Relaxed structures: P-3m1 CaMg2Bi2(10-11) on P-3m1 SrMg2Bi2(10-11)

1 cell of CaMg2Bi2(10-11) on 1 of SrMg2Bi2(10-11), with [1-210] along [1-210]; the film is strained by +3.2% and +1.3% in the plane and −0.9% along its normal. The learned potential PET-MAD placed the film on the substrate, for up to three pairs of terminations. DFT then relaxed up to 6 Å on each side of the interface, with the rest of the substrate held and the rest of the film rigid, and the same atoms of each slab alone.

The interface (26 Bi, 7 Ca, 26 Mg and 6 Sr atoms), relaxed in r2SCAN+rVV10:
65
Lattice="4.7958 0 0 -2.3979 8.9598 0 0 0 60.48" pbc="T T F"
Mg 2.391 4.413 7.819
Bi -0.006 5.909 8.109
Sr 2.394 8.332 8.542
Bi 2.393 1.738 8.704
Mg -0.004 3.174 9.587
Mg 0.001 6.266 11.042
Bi 2.397 7.78 11.88
Sr 2.398 1.259 12.181
Bi 0 3.685 12.474
Mg 2.398 5.178 13.255
Mg 2.398 8.225 14.786
Bi 2.398 0.758 15.568
Sr 0 3.184 15.861
Bi 2.398 5.61 16.154
Mg 0 7.103 16.936
Mg 2.398 1.19 18.466
Bi 0 2.683 19.248
Sr 2.398 5.109 19.541
Bi 0 7.535 19.834
Mg 0 0.069 20.616
Mg 0 3.115 22.147
Bi 2.398 4.608 22.928
Sr -0.002 7.03 23.219
Bi -0.002 0.494 23.514
Mg 2.398 1.987 24.303
Mg 2.395 5.01 25.837
Bi -0.004 6.51 26.6
Sr 2.393 8.938 26.891
Bi 2.392 2.39 27.219
Mg -0.006 3.887 27.964
Mg -0.005 6.945 29.491
Bi 2.392 8.485 30.239
Ca 2.394 1.907 30.522
Bi -0.009 4.272 30.847
Mg 2.389 5.808 31.572
Mg 2.388 8.898 33.098
Bi 2.387 1.485 33.788
Ca -0.01 3.852 34.109
Bi 2.386 6.22 34.442
Mg -0.012 7.769 35.156
Mg 2.388 1.921 36.652
Bi -0.011 3.467 37.364
Ca 2.387 5.842 37.693
Bi -0.011 8.219 38.024
Mg -0.012 0.808 38.737
Mg -0.01 3.92 40.234
Bi 2.387 5.466 40.945
Ca -0.011 7.841 41.274
Bi -0.011 1.258 41.605
Mg 2.386 2.807 42.319
Mg 2.388 5.919 43.815
Bi -0.011 7.465 44.527
Ca -0.011 0.88 44.856
Bi 2.386 3.257 45.187
Mg -0.012 4.806 45.9
Mg -0.01 7.918 47.397
Bi -0.011 0.504 48.108
Ca 2.389 2.84 48.509
Bi -0.01 5.267 48.751
Mg 2.39 6.831 49.546
Mg -0.004 1.014 50.975
Bi 2.391 2.479 51.845
Ca -0.002 4.787 51.897
Bi 2.395 7.165 52.45
Mg -0.004 8.691 52.661

The strained slab of P-3m1 CaMg2Bi2(10-11) alone (14 Bi, 7 Ca and 14 Mg atoms), relaxed in r2SCAN+rVV10:
35
Lattice="4.7958 0 0 -2.3979 8.9598 0 0 0 35.84" pbc="T T F"
Mg -0.015 6.997 6.528
Bi 2.383 8.54 6.749
Ca 2.382 1.933 7.323
Bi -0.018 4.233 7.329
Mg 2.381 5.7 8.237
Mg 2.387 8.871 9.673
Bi 2.388 1.476 10.449
Ca -0.011 3.88 10.706
Bi 2.386 6.22 11.092
Mg -0.012 7.769 11.805
Mg 2.388 1.921 13.302
Bi -0.011 3.467 14.014
Ca 2.387 5.842 14.342
Bi -0.011 8.219 14.673
Mg -0.012 0.808 15.387
Mg -0.01 3.92 16.884
Bi 2.387 5.466 17.595
Ca -0.011 7.841 17.924
Bi -0.011 1.258 18.255
Mg 2.386 2.807 18.968
Mg 2.388 5.919 20.465
Bi -0.011 7.465 21.177
Ca -0.011 0.88 21.505
Bi 2.386 3.257 21.837
Mg -0.012 4.806 22.55
Mg -0.01 7.918 24.047
Bi -0.011 0.504 24.758
Ca 2.389 2.84 25.159
Bi -0.01 5.267 25.4
Mg 2.39 6.831 26.196
Mg -0.004 1.014 27.625
Bi 2.391 2.479 28.495
Ca -0.002 4.787 28.547
Bi 2.395 7.165 29.099
Mg -0.004 8.691 29.31
